Relaxed structures from a DFT study of the aqueous cleavage of the Zr-N bond of Zr(OH)3-NH2 (a cluster model of the oxidised surface of a nitride of Zr) by water; 3 further explicit waters, hydrolysis

They can include metastable forms and fragments. Learned potentials proposed many of the starting structures.

The reactants' complex (13 H, 1 N, 7 O and 1 Zr atoms, singlet), relaxed in B3LYP-D4 in a continuum of water:
22
pbc="F F F"
O -1.335 0.979 0.484
Zr 0.61 0.95 -0.091
O 0.862 2.931 -0.374
O 2.551 0.354 -0.16
N 1.085 1.329 2.25
O -1.981 -2.286 0.109
O -2.019 -1.177 -2.361
O 0.136 0.346 -2.018
O 0.384 -1.234 0.723
H -1.874 0.313 0.929
H 1.693 3.424 -0.404
H 3.048 -0.354 0.27
H 2.008 1.745 2.401
H 0.406 1.955 2.691
H 0.832 0.153 -2.662
H -0.485 -1.691 0.525
H 1.068 0.459 2.788
H -2.77 -0.584 -2.516
H -2.008 -3.25 0.018
H -1.222 -0.576 -2.274
H -2.075 -1.93 -0.815
H 1.087 -1.857 0.487

The products' complex (13 H, 1 N, 7 O and 1 Zr atoms, singlet), relaxed in B3LYP-D4 in a continuum of water:
22
pbc="F F F"
O -1.454 0.843 1.068
Zr -1.152 -1.084 0.417
O 0.77 -1.091 1.223
O -3.078 -1.312 -0.203
N 2.253 0.95 0.172
O 1.732 0.073 -2.488
O 0.281 2.888 0.869
O -0.393 -1.237 -1.488
O -1.433 -2.721 1.626
H -2.359 1.19 1.061
H 1.151 -1.707 1.862
H -3.814 -1.914 -0.034
H 1.68 1.793 0.385
H 1.803 0.129 0.664
H -0.023 3.448 0.139
H 0.926 -0.416 -2.159
H 2.217 0.757 -0.851
H -0.399 2.161 0.937
H 3.22 1.083 0.48
H -1.01 -1.445 -2.205
H 1.386 0.752 -3.086
H -2.306 -3.137 1.608
